Computed properties of Nb5Ga6 (Cmmm)

This crystal was modelled from Ti5B6 (Cmmm; itself a constructed crystal) by replacing B by Ga, then replacing Ti by Nb.

Method
r2SCAN: meta-GGA DFT (VASP), gave the structure
PBEsol: plane-wave DFT (GPAW), relaxed for itself
PET-MAD-S 1.6: machine-learned potential, relaxed for itself

Computing times, on virtual CPUs of a shared Intel Xeon server
Method | k-points | One run
r2SCAN (VASP) | 8×11×8 | not given
r2SCAN (GPAW) | 8×11×8 | 15 min on 8 CPUs
PBEsol (GPAW) | 8×11×8 | 4.5 min on 8 CPUs
PET-MAD-S 1.6 | n/a | under 1 s on 1 CPU
One run is the wall time to compute the 11-atom cell from scratch, at fixed geometry with those k-points, plus any analysis of its bands, orbitals and charges, which differs between methods.

The density of states is a broadened average over interpolated bands, and can be 20% or more from the value at the Fermi level itself.

Properties
Property | Method and value
Formation energy (eV/atom) | r2SCAN gives −0.313, PBEsol gives −0.269, PET-MAD-S 1.6 gives −0.309
Volume per atom (Å³) | r2SCAN gives 16.39, PBEsol gives 16.22, PET-MAD-S 1.6 gives 16.49
Bulk modulus (GPa) | PET-MAD-S 1.6 gives 147
Density of states within 0.4 eV of E_F (states/eV per atom) | r2SCAN gives 0.38, PBEsol gives 0.41

It has no band gap in r2SCAN, and the states at the Fermi level are mainly Nb d.

Stability
At 0 K, PET-MAD-S 1.6 finds no imaginary vibration in a supercell of 44 atoms.

Structure
The crystal is orthorhombic (Cmmm). Its primitive cell in JSON:
{"lattice_angstrom": [[3.8291, 0.0, 0.0], [0.0, 0.0, 3.4735], [1.9146, -13.5543, 0.0]], "species": ["Ga", "Ga", "Ga", "Ga", "Ga", "Ga", "Nb", "Nb", "Nb", "Nb", "Nb"], "fractional": [[0.2785, 0.0, 0.443], [0.7215, 0.0, 0.557], [0.0955, 0.5, 0.8091], [0.9045, 0.5, 0.1909], [0.4572, 0.5, 0.0856], [0.5428, 0.5, 0.9144], [0.0, 0.0, 0.0], [0.3758, 0.0, 0.2484], [0.6242, 0.0, 0.7516], [0.1928, 0.5, 0.6143], [0.8072, 0.5, 0.3857]]}